Relaxed structures: Ibam Ba2ZnBi2(110) on R3m Sb2TeSe2(0001)

2 cells of Ba2ZnBi2(110) on 8 of Sb2TeSe2(0001), with [001] along [10-10]; the film is strained by +2.0% and +0.4% in the plane and −0.9% along its normal. The learned potential PET-MAD placed the film on the substrate, for up to three pairs of terminations. DFT then relaxed up to 6 Å on each side of the interface, with the rest of the substrate held and the rest of the film rigid, and the same atoms of each slab alone.

The interface (32 Ba, 32 Bi, 48 Sb, 48 Se, 24 Te and 16 Zn atoms), relaxed in r2SCAN+rVV10:
200
Lattice="0 7.1247 0 -16.4539 0 0 0 0 67.2" pbc="T T F"
Se -16.449 2.375 6.61
Se -12.335 2.375 6.61
Se -8.222 2.375 6.61
Se -4.108 2.375 6.61
Se -14.392 5.937 6.61
Se -10.279 5.937 6.61
Se -6.165 5.937 6.61
Se -2.052 5.937 6.61
Sb -16.452 -0.001 8.106
Sb -12.338 -0.001 8.106
Sb -8.225 -0.001 8.106
Sb -4.111 -0.001 8.106
Sb -14.395 3.562 8.106
Sb -10.281 3.562 8.106
Sb -6.168 3.562 8.106
Sb -2.054 3.562 8.106
Se -14.392 1.19 9.937
Se -10.278 1.19 9.937
Se -6.165 1.19 9.937
Se -2.051 1.19 9.937
Se -16.448 4.752 9.937
Se -12.335 4.752 9.937
Se -8.221 4.752 9.937
Se -4.108 4.752 9.937
Sb -12.34 2.375 11.785
Sb -8.227 2.375 11.785
Sb -4.114 2.375 11.785
Sb 0 2.375 11.785
Sb -14.397 5.937 11.785
Sb -10.284 5.937 11.785
Sb -6.17 5.937 11.785
Sb -2.057 5.937 11.785
Te -12.34 0 13.555
Te -8.227 0 13.555
Te -4.114 0 13.555
Te 0 0 13.555
Te -14.397 3.562 13.555
Te -10.284 3.562 13.555
Te -6.17 3.562 13.555
Te -2.057 3.562 13.555
Se -14.397 1.188 16.543
Se -10.284 1.188 16.543
Se -6.17 1.188 16.543
Se -2.057 1.188 16.543
Se -12.34 4.75 16.543
Se -8.227 4.75 16.543
Se -4.114 4.75 16.543
Se 0 4.75 16.543
Sb -12.34 2.375 18.05
Sb -8.227 2.375 18.05
Sb -4.114 2.375 18.05
Sb 0 2.375 18.05
Sb -14.397 5.937 18.05
Sb -10.284 5.937 18.05
Sb -6.17 5.937 18.05
Sb -2.057 5.937 18.05
Se -12.34 0 19.856
Se -8.227 0 19.856
Se -4.114 0 19.856
Se 0 0 19.856
Se -14.397 3.562 19.856
Se -10.284 3.562 19.856
Se -6.17 3.562 19.856
Se -2.057 3.562 19.856
Sb -14.397 1.188 21.704
Sb -10.284 1.188 21.704
Sb -6.17 1.188 21.704
Sb -2.057 1.188 21.704
Sb -12.34 4.75 21.704
Sb -8.227 4.75 21.704
Sb -4.114 4.75 21.704
Sb 0 4.75 21.704
Te -12.34 2.375 23.474
Te -8.227 2.375 23.474
Te -4.114 2.375 23.474
Te 0 2.375 23.474
Te -14.397 5.937 23.474
Te -10.284 5.937 23.474
Te -6.17 5.937 23.474
Te -2.057 5.937 23.474
Se -12.34 0 26.462
Se -8.227 0 26.462
Se -4.114 0 26.462
Se 0 0 26.462
Se -14.397 3.562 26.462
Se -10.284 3.562 26.462
Se -6.17 3.562 26.462
Se -2.057 3.562 26.462
Sb -14.397 1.188 27.968
Sb -10.284 1.188 27.968
Sb -6.17 1.188 27.968
Sb -2.057 1.188 27.968
Sb -12.34 4.75 27.968
Sb -8.227 4.75 27.968
Sb -4.114 4.75 27.968
Sb 0 4.75 27.968
Se -16.447 2.381 29.81
Se -12.342 2.39 29.801
Se -8.239 2.361 29.849
Se -10.275 5.897 29.8
Se -2.063 5.925 29.802
Se -14.405 5.954 29.812
Se -6.164 5.954 29.797
Se -4.106 2.368 29.879
Sb -14.412 3.64 31.542
Sb -12.325 7.123 31.65
Sb -8.278 7.089 31.59
Sb -4.077 7.108 31.562
Sb -10.242 3.544 31.674
Sb -6.172 3.53 31.674
Sb -2.083 3.524 31.691
Sb -0.007 7.114 31.659
Te -6.177 1.069 33.333
Te -14.393 1.275 33.332
Te -12.348 4.753 33.428
Te -10.272 1.163 33.458
Te -2.062 1.17 33.464
Te -16.434 4.732 33.463
Te -4.099 4.736 33.469
Te -8.246 4.756 33.498
Ba -6.191 3.095 36.035
Ba -14.424 6.354 36.029
Bi -14.426 2.874 36.587
Bi -6.183 6.561 36.575
Ba -1.426 2.893 37.494
Ba -9.65 6.551 37.489
Bi -9.071 2.992 38.006
Bi -0.846 6.453 38.009
Zn -15.187 1.14 38.637
Zn -6.961 1.182 38.634
Zn -15.205 4.631 38.678
Zn -6.974 4.817 38.672
Bi -4.745 2.971 39.225
Bi -12.97 6.462 39.224
Ba -12.394 2.911 39.54
Ba -4.163 6.525 39.541
Bi -15.953 2.898 40.731
Bi -7.725 6.55 40.724
Ba -7.721 2.946 41.384
Ba -15.947 6.508 41.384
Ba -2.768 2.927 42.285
Ba -10.995 6.489 42.285
Bi -11.041 2.918 42.963
Bi -2.814 6.481 42.963
Ba -14.527 2.95 44.067
Ba -6.3 6.513 44.067
Bi -5.698 2.962 44.445
Bi -13.925 6.524 44.445
Zn -3.561 1.146 45.059
Zn -11.778 1.17 45.069
Zn -11.788 4.708 45.059
Zn -3.551 4.732 45.069
Bi -1.414 2.906 45.679
Bi -9.641 6.469 45.679
Ba -9.042 2.924 46.059
Ba -0.815 6.487 46.059
Bi -12.534 2.951 47.163
Bi -4.307 6.513 47.163
Ba -4.349 2.946 47.841
Ba -12.576 6.508 47.841
Ba -15.85 2.927 48.742
Ba -7.623 6.489 48.742
Bi -7.669 2.918 49.419
Bi -15.896 6.481 49.419
Ba -11.155 2.95 50.523
Ba -2.929 6.513 50.523
Bi -2.327 2.962 50.902
Bi -10.554 6.524 50.902
Zn -0.19 1.146 51.515
Zn -8.406 1.17 51.526
Zn -8.416 4.708 51.515
Zn -0.179 4.732 51.526
Bi -14.497 2.906 52.135
Bi -6.27 6.469 52.135
Ba -5.67 2.924 52.515
Ba -13.897 6.487 52.515
Bi -9.162 2.951 53.619
Bi -0.935 6.513 53.619
Ba -0.977 2.946 54.297
Ba -9.204 6.508 54.297
Ba -12.478 2.927 55.198
Ba -4.251 6.489 55.198
Bi -4.3 2.927 55.843
Bi -12.527 6.489 55.843
Ba -7.809 2.933 57.062
Ba -16.035 6.495 57.062
Bi -15.415 2.928 57.396
Bi -7.188 6.49 57.396
Zn -5.029 1.208 57.949
Zn -13.255 4.77 57.949
Zn -13.251 1.08 57.951
Zn -5.024 4.643 57.951
Bi -11.145 2.927 58.607
Bi -2.918 6.489 58.607
Ba -2.336 2.929 58.875
Ba -10.563 6.491 58.875
Bi -5.69 2.923 60.114
Bi -13.917 6.486 60.114
Ba -13.935 2.922 60.568
Ba -5.708 6.484 60.568

The strained slab of Ibam Ba2ZnBi2(110) alone (32 Ba, 32 Bi and 16 Zn atoms), relaxed in r2SCAN+rVV10:
80
Lattice="0 7.1247 0 -16.4539 0 0 0 0 38.4" pbc="T T F"
Ba -6.268 2.956 6.944
Ba -14.495 6.518 6.944
Bi -14.495 2.956 7.407
Bi -6.269 6.518 7.407
Ba -1.395 2.956 8.636
Ba -9.623 6.518 8.636
Bi -9.053 2.956 8.919
Bi -0.826 6.519 8.919
Zn -6.934 1.12 9.552
Zn -15.161 1.23 9.552
Zn -15.161 4.683 9.552
Zn -6.934 4.792 9.552
Bi -4.753 2.953 10.09
Bi -12.98 6.516 10.091
Ba -12.385 2.952 10.402
Ba -4.158 6.514 10.401
Bi -15.899 2.958 11.665
Bi -7.672 6.52 11.665
Ba -7.709 2.96 12.294
Ba -15.936 6.522 12.294
Ba -2.756 2.941 13.195
Ba -10.983 6.503 13.195
Bi -11.029 2.932 13.873
Bi -2.802 6.495 13.873
Ba -14.516 2.965 14.977
Ba -6.289 6.527 14.977
Bi -5.687 2.976 15.355
Bi -13.914 6.539 15.355
Zn -11.767 1.184 15.979
Zn -3.549 1.16 15.969
Zn -11.777 4.722 15.969
Zn -3.539 4.747 15.979
Bi -1.403 2.921 16.589
Bi -9.63 6.483 16.589
Ba -9.03 2.939 16.969
Ba -0.803 6.501 16.969
Bi -12.522 2.965 18.073
Bi -4.295 6.527 18.073
Ba -4.337 2.96 18.751
Ba -12.564 6.522 18.751
Ba -15.838 2.941 19.652
Ba -7.611 6.503 19.652
Bi -7.658 2.932 20.329
Bi -15.885 6.495 20.329
Ba -11.144 2.965 21.433
Ba -2.917 6.527 21.433
Bi -2.315 2.976 21.812
Bi -10.542 6.539 21.812
Zn -8.395 1.184 22.435
Zn -0.178 1.16 22.425
Zn -8.405 4.722 22.425
Zn -0.168 4.747 22.435
Bi -14.485 2.921 23.045
Bi -6.258 6.483 23.045
Ba -5.659 2.939 23.425
Ba -13.885 6.501 23.425
Bi -9.15 2.965 24.529
Bi -0.923 6.527 24.529
Ba -0.966 2.96 25.207
Ba -9.193 6.522 25.207
Ba -12.467 2.941 26.108
Ba -4.24 6.503 26.108
Bi -4.288 2.941 26.753
Bi -12.515 6.504 26.753
Ba -7.797 2.947 27.972
Ba -16.024 6.509 27.972
Bi -15.403 2.942 28.306
Bi -7.176 6.504 28.306
Zn -13.239 1.095 28.861
Zn -5.017 1.222 28.859
Zn -5.012 4.657 28.861
Zn -13.244 4.784 28.859
Bi -11.133 2.941 29.517
Bi -2.906 6.503 29.517
Ba -2.325 2.943 29.785
Ba -10.552 6.505 29.785
Bi -5.679 2.938 31.024
Bi -13.906 6.5 31.024
Ba -13.923 2.936 31.478
Ba -5.696 6.498 31.478
